Relaxed crystal structures

Pr6Fe13Ge (I4/mcm), relaxed in r2SCAN:
{"group": "I4/mcm", "cell": {"a": 8.12, "c": 23.278}, "sites": [["Pr", "8f", 0, 0, 0.1098], ["Pr", "16l", 0.1657, 0.6657, 0.1903], ["Fe", "4d", 0, 0.5, 0], ["Fe", "16k", 0.0671, 0.2085, 0], ["Fe", "16l", 0.1125, 0.6125, 0.4062], ["Fe", "16l", 0.1781, 0.6781, 0.0588], ["Ge", "4a", 0, 0, 0.25]]}

Pr6Fe13Cu (I4/mcm), relaxed in r2SCAN:
{"group": "I4/mcm", "cell": {"a": 8.136, "c": 22.896}, "sites": [["Pr", "8f", 0, 0, 0.1137], ["Pr", "16l", 0.1621, 0.6621, 0.1907], ["Fe", "4d", 0, 0.5, 0], ["Fe", "16k", 0.0678, 0.2066, 0], ["Fe", "16l", 0.1153, 0.6153, 0.4067], ["Fe", "16l", 0.1773, 0.6773, 0.0593], ["Cu", "4a", 0, 0, 0.25]]}

Pr6Fe13Sb (I4/mcm), relaxed in r2SCAN:
{"group": "I4/mcm", "cell": {"a": 8.167, "c": 23.653}, "sites": [["Pr", "8f", 0, 0, 0.1056], ["Pr", "16l", 0.1627, 0.6627, 0.1872], ["Fe", "4d", 0, 0.5, 0], ["Fe", "16k", 0.0672, 0.2094, 0], ["Fe", "16l", 0.1121, 0.6121, 0.4076], ["Fe", "16l", 0.1781, 0.6781, 0.0577], ["Sb", "4a", 0, 0, 0.25]]}

Ti3Fe17 (I4/mcm), relaxed in r2SCAN:
{"group": "I4/mcm", "cell": {"a": 7.717, "c": 17.666}, "sites": [["Ti", "8f", 0, 0, 0.1162], ["Fe", "16l", 0.1482, 0.6482, 0.2177], ["Fe", "4d", 0, 0.5, 0], ["Fe", "16k", 0.0702, 0.2077, 0], ["Fe", "16l", 0.1255, 0.6255, 0.3638], ["Fe", "16l", 0.1741, 0.6741, 0.0802], ["Ti", "4a", 0, 0, 0.25]]}

Ti3Fe13Co4 (I4/mcm), relaxed in r2SCAN:
{"group": "I4/mcm", "cell": {"a": 7.713, "c": 17.254}, "sites": [["Ti", "8f", 0, 0, 0.1172], ["Co", "16l", 0.1526, 0.6526, 0.218], ["Fe", "4d", 0, 0.5, 0], ["Fe", "16k", 0.0694, 0.2087, 0], ["Fe", "16l", 0.1241, 0.6241, 0.3591], ["Fe", "16l", 0.1753, 0.6753, 0.0821], ["Ti", "4a", 0, 0, 0.25]]}

Pr6Fe13Pd (I4/mcm), relaxed in r2SCAN:
{"group": "I4/mcm", "cell": {"a": 8.139, "c": 22.784}, "sites": [["Pr", "8f", 0, 0, 0.1139], ["Pr", "16l", 0.1617, 0.6617, 0.1908], ["Fe", "4d", 0, 0.5, 0], ["Fe", "16k", 0.0676, 0.2067, 0], ["Fe", "16l", 0.1151, 0.6151, 0.4058], ["Fe", "16l", 0.1774, 0.6774, 0.0594], ["Pd", "4a", 0, 0, 0.25]]}

Li3Fe13Co4 (I4/mcm), relaxed in r2SCAN:
{"group": "I4/mcm", "cell": {"a": 7.826, "c": 16.855}, "sites": [["Li", "8f", 0, 0, 0.1169], ["Co", "16l", 0.1511, 0.6511, 0.2218], ["Fe", "4d", 0, 0.5, 0], ["Fe", "16k", 0.0667, 0.2072, 0], ["Fe", "16l", 0.1186, 0.6186, 0.3628], ["Fe", "16l", 0.1776, 0.6776, 0.083], ["Li", "4a", 0, 0, 0.25]]}

Y6Fe13Sb (I4/mcm), relaxed in r2SCAN:
{"group": "I4/mcm", "cell": {"a": 8.007, "c": 22.788}, "sites": [["Y", "8f", 0, 0, 0.106], ["Y", "16l", 0.1612, 0.6612, 0.1883], ["Fe", "4d", 0, 0.5, 0], ["Fe", "16k", 0.0671, 0.2079, 0], ["Fe", "16l", 0.1146, 0.6146, 0.4022], ["Fe", "16l", 0.178, 0.678, 0.061], ["Sb", "4a", 0, 0, 0.25]]}

Y6Fe9Co4Sb (I4/mcm), relaxed in r2SCAN:
{"group": "I4/mcm", "cell": {"a": 7.898, "c": 23.136}, "sites": [["Y", "8f", 0, 0, 0.1054], ["Y", "16l", 0.1572, 0.6572, 0.1869], ["Fe", "4d", 0, 0.5, 0], ["Fe", "16k", 0.0667, 0.2064, 0], ["Co", "16l", 0.1141, 0.6141, 0.4052], ["Fe", "16l", 0.1792, 0.6792, 0.0618], ["Sb", "4a", 0, 0, 0.25]]}

Pr6Fe13In (I4/mcm), relaxed in r2SCAN:
{"group": "I4/mcm", "cell": {"a": 8.132, "c": 24.046}, "sites": [["Pr", "8f", 0, 0, 0.1061], ["Pr", "16l", 0.1616, 0.6616, 0.1861], ["Fe", "4d", 0, 0.5, 0], ["Fe", "16k", 0.067, 0.2087, 0], ["Fe", "16l", 0.1118, 0.6118, 0.4097], ["Fe", "16l", 0.1785, 0.6785, 0.0567], ["In", "4a", 0, 0, 0.25]]}

Zr6Fe13Sb (I4/mcm), relaxed in r2SCAN:
{"group": "I4/mcm", "cell": {"a": 7.771, "c": 21.286}, "sites": [["Zr", "8f", 0, 0, 0.1078], ["Zr", "16l", 0.1563, 0.6563, 0.1944], ["Fe", "4d", 0, 0.5, 0], ["Fe", "16k", 0.0684, 0.2068, 0], ["Fe", "16l", 0.1175, 0.6175, 0.3935], ["Fe", "16l", 0.1771, 0.6771, 0.0664], ["Sb", "4a", 0, 0, 0.25]]}
